Relaxed crystal structures

CuTi2MoO6 (P-1), relaxed in r2SCAN+U:
{"group": "P-1", "cell": {"a": 5.429, "b": 6.138, "c": 14.553, "alpha": 83.91, "beta": 86.72, "gamma": 90}, "sites": [["Cu", "1a", 0, 0, 0], ["Cu", "1c", 0, 0.5, 0], ["Cu", "2i", 0.4968, 0.2674, 0.0007], ["Ti", "2i", 0.1346, 0.2027, 0.1962], ["Ti", "2i", 0.1358, 0.6951, 0.2062], ["Ti", "2i", 0.3652, 0.0501, 0.8047], ["Ti", "2i", 0.3645, 0.5476, 0.7928], ["Mo", "2i", 0.25, 0.3746, 0.4997], ["Mo", "2i", 0.25, 0.8754, 0.5003], ["O", "2i", 0.0157, 0.516, 0.874], ["O", "2i", 0.0182, 0.0435, 0.8735], ["O", "2i", 0.0973, 0.1415, 0.4318], ["O", "2i", 0.0971, 0.6427, 0.4322], ["O", "2i", 0.1939, 0.3232, 0.7389], ["O", "2i", 0.201, 0.803, 0.7451], ["O", "2i", 0.2998, 0.9256, 0.2545], ["O", "2i", 0.3056, 0.4442, 0.2615], ["O", "2i", 0.4024, 0.6079, 0.5681], ["O", "2i", 0.4031, 0.1078, 0.5679], ["O", "2i", 0.4813, 0.2316, 0.1272], ["O", "2i", 0.4846, 0.7033, 0.1256]]}

CuTi2MoO6 (R3), relaxed in r2SCAN+U:
{"group": "R3", "cell": {"a": 5.129, "c": 14.468}, "sites": [["Cu", "3a", 0, 0, 0.365], ["Ti", "3a", 0, 0, 0.1224], ["Ti", "3a", 0, 0, 0.8244], ["Mo", "3a", 0, 0, 0.6217], ["O", "9b", 0.3218, 0.0105, 0.2089], ["O", "9b", 0.683, 0.9631, 0.7241]]}

CuTi2MoO6 (Pmma), relaxed in r2SCAN+U:
{"group": "Pmma", "cell": {"a": 3.839, "b": 3.848, "c": 64.667}, "sites": [["Cu", "2e", 0.25, 0, 0.0125], ["Cu", "2f", 0.75, 0.5, 0.012], ["Cu", "2e", 0.75, 0, 0.0368], ["Cu", "2f", 0.25, 0.5, 0.0356], ["Mo", "2e", 0.25, 0, 0.0699], ["Ti", "2f", 0.25, 0.5, 0.108], ["Ti", "2f", 0.75, 0.5, 0.144], ["Mo", "2e", 0.75, 0, 0.1821], ["Ti", "2e", 0.25, 0, 0.2204], ["Ti", "2f", 0.25, 0.5, 0.2562], ["Mo", "2f", 0.75, 0.5, 0.2946], ["Ti", "2e", 0.75, 0, 0.333], ["Ti", "2e", 0.25, 0, 0.3689], ["Mo", "2f", 0.25, 0.5, 0.4072], ["Ti", "2f", 0.75, 0.5, 0.4457], ["Ti", "2e", 0.75, 0, 0.4817], ["O", "2e", 0.75, 0, 0.0676], ["O", "2f", 0.25, 0.5, 0.0766], ["O", "2e", 0.25, 0, 0.1016], ["O", "2f", 0.75, 0.5, 0.1134], ["O", "2f", 0.25, 0.5, 0.1379], ["O", "2e", 0.75, 0, 0.1493], ["O", "2f", 0.75, 0.5, 0.1752], ["O", "2e", 0.25, 0, 0.1886], ["O", "2e", 0.75, 0, 0.2145], ["O", "2f", 0.25, 0.5, 0.226], ["O", "2e", 0.25, 0, 0.2505], ["O", "2f", 0.75, 0.5, 0.262], ["O", "2f", 0.25, 0.5, 0.2877], ["O", "2e", 0.75, 0, 0.3014], ["O", "2f", 0.75, 0.5, 0.3271], ["O", "2e", 0.25, 0, 0.3387], ["O", "2e", 0.75, 0, 0.3632], ["O", "2f", 0.25, 0.5, 0.3747], ["O", "2e", 0.25, 0, 0.4004], ["O", "2f", 0.75, 0.5, 0.4141], ["O", "2f", 0.25, 0.5, 0.4398], ["O", "2e", 0.75, 0, 0.4514], ["O", "2f", 0.75, 0.5, 0.4759], ["O", "2e", 0.25, 0, 0.4877]]}

CuTi3O6 (Pmma), no spin, relaxed in r2SCAN+U:
{"group": "Pmma", "cell": {"a": 3.749, "b": 3.785, "c": 65.392}, "sites": [["Cu", "2e", 0.25, 0, 0.013], ["Cu", "2f", 0.75, 0.5, 0.0127], ["Cu", "2e", 0.75, 0, 0.0387], ["Cu", "2f", 0.25, 0.5, 0.0368], ["Ti", "2e", 0.25, 0, 0.0755], ["Ti", "2f", 0.25, 0.5, 0.1117], ["Ti", "2f", 0.75, 0.5, 0.1489], ["Ti", "2e", 0.75, 0, 0.1856], ["Ti", "2e", 0.25, 0, 0.2229], ["Ti", "2f", 0.25, 0.5, 0.2595], ["Ti", "2f", 0.75, 0.5, 0.2968], ["Ti", "2e", 0.75, 0, 0.3335], ["Ti", "2e", 0.25, 0, 0.3707], ["Ti", "2f", 0.25, 0.5, 0.4074], ["Ti", "2f", 0.75, 0.5, 0.4447], ["Ti", "2e", 0.75, 0, 0.4814], ["O", "2e", 0.75, 0, 0.0686], ["O", "2f", 0.25, 0.5, 0.0812], ["O", "2e", 0.25, 0, 0.1052], ["O", "2f", 0.75, 0.5, 0.1182], ["O", "2f", 0.25, 0.5, 0.1422], ["O", "2e", 0.75, 0, 0.1552], ["O", "2f", 0.75, 0.5, 0.1791], ["O", "2e", 0.25, 0, 0.1921], ["O", "2e", 0.75, 0, 0.2161], ["O", "2f", 0.25, 0.5, 0.2291], ["O", "2e", 0.25, 0, 0.2531], ["O", "2f", 0.75, 0.5, 0.2661], ["O", "2f", 0.25, 0.5, 0.2901], ["O", "2e", 0.75, 0, 0.3031], ["O", "2f", 0.75, 0.5, 0.3271], ["O", "2e", 0.25, 0, 0.3401], ["O", "2e", 0.75, 0, 0.3641], ["O", "2f", 0.25, 0.5, 0.3771], ["O", "2e", 0.25, 0, 0.401], ["O", "2f", 0.75, 0.5, 0.414], ["O", "2f", 0.25, 0.5, 0.438], ["O", "2e", 0.75, 0, 0.451], ["O", "2f", 0.75, 0.5, 0.475], ["O", "2e", 0.25, 0, 0.488]]}

CuTi2MoO6 (P21/c), relaxed in r2SCAN+U:
{"group": "P2_1/c", "cell": {"a": 35.506, "b": 4.626, "c": 5.516, "beta": 92.05}, "sites": [["Cu", "4e", 0.484, 0.8696, 0.663], ["Cu", "4e", 0.4667, 0.3852, 0.5313], ["Ti", "4e", 0.0353, -0.0083, 0.1538], ["Ti", "4e", 0.1042, 0.0095, 0.4722], ["Mo", "4e", 0.1778, -0.0011, 0.7823], ["Ti", "4e", 0.251, -0.0066, 0.0932], ["Ti", "4e", 0.32, 0.0022, 0.4162], ["Mo", "4e", 0.3922, 0.0071, 0.7377], ["O", "4e", 0.056, 0.3055, 0.944], ["O", "4e", 0.0138, 0.6941, 0.3654], ["O", "4e", 0.1255, 0.296, 0.2494], ["O", "4e", 0.0836, 0.6956, 0.6756], ["O", "4e", 0.2009, 0.3108, 0.5791], ["O", "4e", 0.1549, 0.6893, 0.9866], ["O", "4e", 0.272, 0.3046, 0.8899], ["O", "4e", 0.2303, 0.7042, 0.316], ["O", "4e", 0.3415, 0.3018, 0.1988], ["O", "4e", 0.2998, 0.6936, 0.6207], ["O", "4e", 0.4148, 0.3159, 0.5328], ["O", "4e", 0.3702, 0.6838, 0.9295]]}

CuTi2MoO6 (P-1), relaxed in r2SCAN+U:
{"group": "P-1", "cell": {"a": 3.029, "b": 7.38, "c": 10.565, "alpha": 98, "beta": 96.24, "gamma": 97.8}, "sites": [["Cu", "2i", 0.2563, 0.4703, 0.2129], ["Ti", "2i", 0.1367, 0.0814, 0.7207], ["Ti", "2i", 0.2138, 0.8114, 0.0119], ["Mo", "2i", 0.3562, 0.6912, 0.5243], ["O", "2i", 0.1472, 0.1983, 0.5804], ["O", "2i", 0.1622, 0.4482, 0.3865], ["O", "2i", 0.2092, 1.0088, 0.904], ["O", "2i", 0.2572, 0.75, 0.185], ["O", "2i", 0.3571, 0.3253, 0.0582], ["O", "2i", 0.4303, 0.0741, 0.328]]}
